Relaxed surfaces of SrSiO3 (P-1)

Miller indices refer to the conventional cell with roughly a = 7.3 Å, b = 7.6 Å, c = 8.3 Å, alpha = 103.2°, beta = 95.6°, gamma = 90.1°. A slab's termination, or an adsorbate's site, needn't be the most stable one. Unless it was free, the lattice is the bulk crystal's, which may come from another functional.

A (001) slab (36 O, 12 Si and 12 Sr atoms), relaxed in r2SCAN:
60
Lattice="7.2991 0 0 -0.0389 7.569 0 0 0 32.6606" pbc="T T F"
O 1.507 3.944 7.921
Sr 6.495 3.891 8.258
O 4.043 3.885 9.146
Si 2.411 3.907 9.208
O 6.719 2.059 9.788
O 6.727 5.659 9.818
O 2.068 2.528 10.123
O 2.087 5.223 10.214
O 1.196 0.089 10.417
Si 0.735 1.66 10.638
Si 0.727 6.084 10.681
Sr 4.478 1.938 10.753
Sr 4.573 5.62 10.977
O 0.549 1.924 12.219
O 4.413 0.059 12.283
O 4.47 3.706 12.338
O 0.479 5.838 12.256
Sr 0.631 3.843 13.677
Sr 0.771 0.139 13.849
Si 4.365 0.292 13.863
Si 4.321 3.457 13.906
O 3.93 1.867 14.175
O 3.056 4.319 14.522
O 3.112 6.967 14.536
O 5.727 0.007 14.674
O 5.662 3.789 14.733
O 1.06 5.686 15.419
Si 2.667 5.647 15.475
O 0.818 1.934 15.809
Sr 6.002 5.69 16.282
Sr 5.601 1.888 16.378
O 3.486 5.643 16.852
Si 1.637 1.93 17.186
O 3.244 1.891 17.242
O 5.941 3.788 17.927
O 5.914 0.001 17.986
O 1.192 0.611 18.125
O 1.248 3.258 18.138
O 0.374 5.71 18.486
Si -0.017 4.121 18.754
Si 7.238 7.285 18.798
Sr 3.532 7.439 18.811
Sr 3.673 3.735 18.983
O 7.132 3.871 20.322
O 3.825 1.739 20.404
O 3.755 5.653 20.442
O 7.189 7.519 20.378
Sr 7.03 1.958 21.683
Sr 7.125 5.64 21.908
Si 3.576 1.494 21.98
Si 3.568 5.917 22.023
O 3.108 7.488 22.244
O 2.216 2.354 22.447
O 2.236 5.05 22.538
O 4.876 1.918 22.843
O 4.884 5.518 22.872
O 0.26 3.692 23.514
Si 1.892 3.671 23.453
Sr 5.108 3.686 24.402
O 2.797 3.634 24.74

A (10-1) slab (36 O, 12 Si and 12 Sr atoms), relaxed in r2SCAN with the first 22 atoms held:
60
Lattice="7.5691 0 0 -1.9239 10.4053 0 0 0 27.2685" pbc="T T F"
O 4.357 3.009 11.781
O -0.552 3.102 11.769
O 5.657 9.04 11.754
O 1.86 9.087 11.775
O 1.869 6.389 12.221
O 5.566 6.359 12.259
Si 5.709 2.601 12.683
O 5.736 1.017 12.931
Sr 3.662 5.049 13.177
Sr -0.024 5.218 13.152
O 1.861 0.952 13.366
O 5.67 3.65 13.903
Sr 5.632 9.789 14.117
Sr 1.946 9.958 14.091
O 1.795 3.585 14.338
Si 1.823 2.001 14.586
O 0.042 8.648 15.01
O 3.738 8.618 15.047
O 0.514 1.5 15.499
O 3.175 1.592 15.487
O 3.748 5.92 15.493
O -0.049 5.967 15.515
O 0.019 6.545 7.801
Sr 5.767 5.126 8.527
O -0.137 9.236 8.709
Sr 1.809 5.178 8.821
Si -0.064 7.701 8.925
O -0.054 3.891 9.302
O 3.852 4.019 9.341
O 6.168 7.173 9.842
O 3.825 1.321 9.865
O 1.296 7.306 9.862
O -0.01 1.275 9.965
Si 0.29 2.76 10.395
Si 3.537 2.796 10.357
Sr 3.765 10.361 10.584
O 1.912 3.005 10.742
O 3.737 7.575 10.677
Sr 1.907 0.041 10.774
Si 5.331 7.549 11.232
Si 2.156 7.608 11.239
Si 3.452 7.399 16.03
Si 0.277 7.458 16.037
O 5.62 1.596 16.527
Sr 5.624 4.56 16.494
O 1.871 7.432 16.591
Sr 1.842 4.646 16.685
Si -0.327 1.841 16.873
Si 3.995 1.806 16.911
O -0.027 3.327 17.303
O 3.706 3.28 17.404
O 4.312 7.701 17.406
O -0.561 7.834 17.427
O 3.68 0.583 17.927
O 0.017 0.71 17.967
Si 5.671 7.306 18.344
Sr 3.799 9.829 18.448
O 5.745 5.771 18.559
Sr -0.159 9.881 18.741
O 5.588 8.462 19.468
